Relaxed structures: P42/mnm GeO2(100) on R-3 MgPdF6(11-20)

3 cells of GeO2(100) on 1 of MgPdF6(11-20), with [011] along [1-10-1]; the film is strained by +2.4% and −2.4% in the plane and +0.1% along its normal. The learned potential PET-MAD placed the film on the substrate, for up to three pairs of terminations. DFT then relaxed up to 6 Å on each side of the interface, with the rest of the substrate held and the rest of the film rigid, and the same atoms of each slab alone.

The strained slab of P42/mnm GeO2(100) alone (24 Ge and 48 O atoms), relaxed in r2SCAN+rVV10:
72
Lattice="5.3086 0 0 0.8612 7.1449 0 0 0 30.72" pbc="T T F"
O 3.997 2.071 6.689
O 2.515 4.453 6.689
O 1.032 6.835 6.689
Ge 5.179 1.155 7.676
Ge 3.696 3.536 7.676
Ge 2.214 5.918 7.676
O 1.524 0.532 8.461
O 5.35 2.914 8.46
O 3.867 5.295 8.461
O 4.108 0.488 9.024
O 2.626 2.87 9.024
O 1.143 5.252 9.024
Ge 2.588 1.194 9.857
Ge 1.105 3.576 9.857
Ge 4.931 5.958 9.857
O 1.128 1.938 10.729
O 4.954 4.32 10.729
O 3.472 6.702 10.729
O 3.781 1.937 11.188
O 2.299 4.319 11.188
O 0.816 6.7 11.188
Ge 5.244 1.195 12.059
Ge 3.761 3.576 12.059
Ge 2.279 5.958 12.059
O 1.395 0.454 12.937
O 5.221 2.836 12.937
O 3.738 5.217 12.937
O 4.049 0.454 13.381
O 2.567 2.836 13.381
O 1.084 5.217 13.381
Ge 2.59 1.194 14.26
Ge 1.108 3.576 14.26
Ge 4.934 5.957 14.26
O 1.13 1.935 15.139
O 4.957 4.317 15.139
O 3.474 6.699 15.139
O 3.784 1.936 15.582
O 2.302 4.318 15.582
O 0.819 6.699 15.582
Ge 5.244 1.195 16.461
Ge 3.761 3.576 16.461
Ge 2.279 5.958 16.461
O 1.395 0.454 17.339
O 5.221 2.836 17.339
O 3.738 5.217 17.339
O 4.049 0.454 17.783
O 2.567 2.836 17.783
O 1.084 5.217 17.783
Ge 2.59 1.194 18.662
Ge 1.108 3.576 18.662
Ge 4.934 5.957 18.662
O 1.131 1.938 19.538
O 4.957 4.32 19.538
O 3.474 6.702 19.538
O 3.785 1.938 19.997
O 2.303 4.32 19.997
O 0.82 6.702 19.997
Ge 5.244 1.194 20.867
Ge 3.762 3.575 20.867
Ge 2.279 5.957 20.867
O 1.457 0.488 21.702
O 5.283 2.87 21.702
O 3.801 5.252 21.702
O 4.183 0.532 22.269
O 2.701 2.914 22.269
O 1.218 5.295 22.269
Ge 2.53 1.154 23.05
Ge 1.047 3.536 23.05
Ge 4.874 5.917 23.05
O 1.351 2.072 24.041
O 5.178 4.454 24.041
O 3.695 6.835 24.041
